Relaxed structures: Al3InS4Se2

In Al3InS4Se2, every In atom was replaced by Ga or Sb. Each began in the structure of Al3InS4Se2, and the atoms and the lattice relaxed within its symmetry.

Al3InS4Se2 (Cm), relaxed in HSE06 (our DFT code):
{"group": "Cm", "cell": {"a": 12.538, "b": 6.898, "c": 7.141, "beta": 121.55}, "sites": [["Al", "2a", 0.2542, 0, 0.974], ["Al", "4b", 0.4975, 0.2772, 0.0083], ["In", "2a", 0.2559, 0, 0.5123], ["S", "2a", 0.0234, 0, 0.2698], ["S", "2a", 0.0421, 0, 0.8154], ["S", "4b", 0.2863, 0.2503, 0.7966], ["Se", "2a", 0.1244, 0.5, 0.1242], ["Se", "2a", 0.3939, 0, 0.3559]]}

Al3InS4Se2 (Cm), relaxed in LDA (GPAW):
{"group": "Cm", "cell": {"a": 12.212, "b": 6.775, "c": 6.948, "beta": 121.78}, "sites": [["Al", "2a", 0.254, 0, 0.9733], ["Al", "4b", 0.4969, 0.2767, 0.01], ["In", "2a", 0.2576, 0, 0.5105], ["S", "2a", 0.0205, 0, 0.2769], ["S", "2a", 0.0377, 0, 0.8056], ["S", "4b", 0.281, 0.2567, 0.7898], ["Se", "2a", 0.1314, 0.5, 0.1319], ["Se", "2a", 0.4044, 0, 0.3636]]}

Al3InS4Se2 (Cm), relaxed in vdW-DF3-opt1 (Quantum ESPRESSO):
{"group": "Cm", "cell": {"a": 12.341, "b": 6.851, "c": 7.049, "beta": 122.07}, "sites": [["Al", "2a", 0.2539, 0, 0.9733], ["Al", "4b", 0.4969, 0.2768, 0.0097], ["In", "2a", 0.2584, 0, 0.5107], ["S", "2a", 0.0201, 0, 0.2742], ["S", "2a", 0.0375, 0, 0.8072], ["S", "4b", 0.2809, 0.2554, 0.7908], ["Se", "2a", 0.1312, 0.5, 0.1315], ["Se", "2a", 0.4047, 0, 0.3635]]}

Al3GaS4Se2 (Cm), relaxed in HSE06 (our DFT code):
{"group": "Cm", "cell": {"a": 12.527, "b": 6.87, "c": 6.891, "beta": 123.14}, "sites": [["Al", "2a", 0.2523, 0, 0.9759], ["Al", "4b", 0.0007, 0.2249, 0.0021], ["Ga", "2a", 0.2518, 0, 0.5209], ["S", "2a", 0.0327, 0, 0.2783], ["S", "2a", 0.0365, 0, 0.7944], ["S", "4b", 0.2849, 0.2454, 0.7858], ["Se", "2a", 0.1315, 0.5, 0.1347], ["Se", "2a", 0.3855, 0, 0.3815]]}

Al3GaS4Se2 (Cm), relaxed in LDA (GPAW):
{"group": "Cm", "cell": {"a": 12.223, "b": 6.74, "c": 6.753, "beta": 123.24}, "sites": [["Al", "2a", 0.2528, 0, 0.9769], ["Al", "4b", 0.0006, 0.2255, 0.002], ["Ga", "2a", 0.252, 0, 0.5197], ["S", "2a", 0.028, 0, 0.2799], ["S", "2a", 0.0328, 0, 0.7843], ["S", "4b", 0.2806, 0.2522, 0.7815], ["Se", "2a", 0.1391, 0.5, 0.1443], ["Se", "2a", 0.3941, 0, 0.3893]]}

Al3GaS4Se2 (Cm), relaxed in vdW-DF3-opt1 (Quantum ESPRESSO):
{"group": "Cm", "cell": {"a": 12.328, "b": 6.812, "c": 6.826, "beta": 123.45}, "sites": [["Al", "2a", 0.2525, 0, 0.9767], ["Al", "4b", 0.0007, 0.2257, 0.0021], ["Ga", "2a", 0.2521, 0, 0.5197], ["S", "2a", 0.0286, 0, 0.2792], ["S", "2a", 0.0324, 0, 0.7853], ["S", "4b", 0.2806, 0.2504, 0.7812], ["Se", "2a", 0.1394, 0.5, 0.1441], ["Se", "2a", 0.3938, 0, 0.3898]]}

Al3SbS4Se2 (Cm), relaxed in PBEsol (our DFT code):
{"group": "Cm", "cell": {"a": 11.935, "b": 6.835, "c": 7.63, "beta": 125.1}, "sites": [["Al", "2a", 0.2298, 0, 0.9374], ["Al", "4b", 0.4913, 0.2595, 0.0674], ["S", "2a", 0.0213, 0, 0.8597], ["S", "2a", 0.0421, 0, 0.3122], ["S", "4b", 0.2602, 0.2557, 0.7713], ["Sb", "2a", 0.3211, 0, 0.6033], ["Se", "2a", 0.1009, 0.5, 0.9987], ["Se", "2a", 0.443, 0, 0.2729]]}

Al3SbS4Se2 (Cm), relaxed in r2SCAN (our DFT code):
{"group": "Cm", "cell": {"a": 12.044, "b": 6.89, "c": 7.842, "beta": 125.96}, "sites": [["Al", "2a", 0.23, 0, 0.9369], ["Al", "4b", 0.4923, 0.258, 0.0667], ["S", "2a", 0.0249, 0, 0.8682], ["S", "2a", 0.0392, 0, 0.3018], ["S", "4b", 0.2598, 0.2514, 0.7722], ["Sb", "2a", 0.3169, 0, 0.6063], ["Se", "2a", 0.1022, 0.5, 0.0052], ["Se", "2a", 0.444, 0, 0.2653]]}

Al3SbS4Se2 (Cm), relaxed in LDA (GPAW):
{"group": "Cm", "cell": {"a": 11.812, "b": 6.771, "c": 7.459, "beta": 125.14}, "sites": [["Al", "2a", 0.2297, 0, 0.9376], ["Al", "4b", 0.492, 0.2593, 0.0681], ["S", "2a", 0.0199, 0, 0.856], ["S", "2a", 0.041, 0, 0.3164], ["S", "4b", 0.2599, 0.2574, 0.7698], ["Sb", "2a", 0.3189, 0, 0.5957], ["Se", "2a", 0.1035, 0.5, 0.0004], ["Se", "2a", 0.4445, 0, 0.2795]]}

Al3SbS4Se2 (Cm), relaxed in vdW-DF3-opt1 (Quantum ESPRESSO):
{"group": "Cm", "cell": {"a": 11.929, "b": 6.85, "c": 7.566, "beta": 125.41}, "sites": [["Al", "2a", 0.2295, 0, 0.9372], ["Al", "4b", 0.4922, 0.2592, 0.0673], ["S", "2a", 0.0199, 0, 0.8553], ["S", "2a", 0.0393, 0, 0.3124], ["S", "4b", 0.2598, 0.2559, 0.7701], ["Sb", "2a", 0.3184, 0, 0.5948], ["Se", "2a", 0.1067, 0.5, 0.0084], ["Se", "2a", 0.4437, 0, 0.2785]]}

Al3GaS4Se2 (Cm), held on the lattice of Al3InS4Se2, relaxed in HSE06 (our DFT code):
{"group": "Cm", "cell": {"a": 12.539, "b": 6.898, "c": 7.141, "beta": 121.55}, "sites": [["Al", "2a", 0.2525, 0, 0.9749], ["Al", "4b", 0.0012, 0.2245, 0.0054], ["Ga", "2a", 0.251, 0, 0.5206], ["S", "2a", 0.0336, 0, 0.2748], ["S", "2a", 0.0401, 0, 0.8069], ["S", "4b", 0.2883, 0.2413, 0.7885], ["Se", "2a", 0.1284, 0.5, 0.1324], ["Se", "2a", 0.3768, 0, 0.3638]]}

Al3GaS4Se2 (Cm), held on the lattice of Al3InS4Se2, relaxed in PBEsol (our DFT code):
{"group": "Cm", "cell": {"a": 12.377, "b": 6.85, "c": 7.054, "beta": 121.58}, "sites": [["Al", "2a", 0.2528, 0, 0.9753], ["Al", "4b", 0.0013, 0.225, 0.0057], ["Ga", "2a", 0.251, 0, 0.5201], ["S", "2a", 0.0311, 0, 0.2774], ["S", "2a", 0.0376, 0, 0.7998], ["S", "4b", 0.2855, 0.2455, 0.785], ["Se", "2a", 0.1334, 0.5, 0.1386], ["Se", "2a", 0.382, 0, 0.3688]]}

Al3GaS4Se2 (Cm), held on the lattice of Al3InS4Se2, relaxed in r2SCAN (our DFT code):
{"group": "Cm", "cell": {"a": 12.523, "b": 6.896, "c": 7.131, "beta": 121.87}, "sites": [["Al", "2a", 0.2526, 0, 0.9749], ["Al", "4b", 0.0014, 0.2242, 0.0052], ["Ga", "2a", 0.2512, 0, 0.5211], ["S", "2a", 0.0331, 0, 0.2752], ["S", "2a", 0.0393, 0, 0.805], ["S", "4b", 0.2875, 0.2422, 0.7878], ["Se", "2a", 0.1295, 0.5, 0.1331], ["Se", "2a", 0.3779, 0, 0.3663]]}

Al3GaS4Se2 (Cm), held on the lattice of Al3InS4Se2, relaxed in LDA (GPAW):
{"group": "Cm", "cell": {"a": 12.211, "b": 6.775, "c": 6.948, "beta": 121.78}, "sites": [["Al", "2a", 0.2529, 0, 0.9756], ["Al", "4b", 0.0012, 0.2251, 0.0054], ["Ga", "2a", 0.2513, 0, 0.52], ["S", "2a", 0.0289, 0, 0.2779], ["S", "2a", 0.0361, 0, 0.7955], ["S", "4b", 0.2837, 0.2484, 0.7839], ["Se", "2a", 0.1362, 0.5, 0.141], ["Se", "2a", 0.3862, 0, 0.3728]]}

Al3GaS4Se2 (Cm), held on the lattice of Al3InS4Se2, relaxed in vdW-DF3-opt1 (Quantum ESPRESSO):
{"group": "Cm", "cell": {"a": 12.341, "b": 6.851, "c": 7.05, "beta": 122.07}, "sites": [["Al", "2a", 0.2528, 0, 0.9757], ["Al", "4b", 0.0013, 0.2252, 0.0052], ["Ga", "2a", 0.2515, 0, 0.5198], ["S", "2a", 0.0294, 0, 0.2762], ["S", "2a", 0.0359, 0, 0.7972], ["S", "4b", 0.2837, 0.2465, 0.7841], ["Se", "2a", 0.1362, 0.5, 0.1408], ["Se", "2a", 0.3857, 0, 0.3732]]}
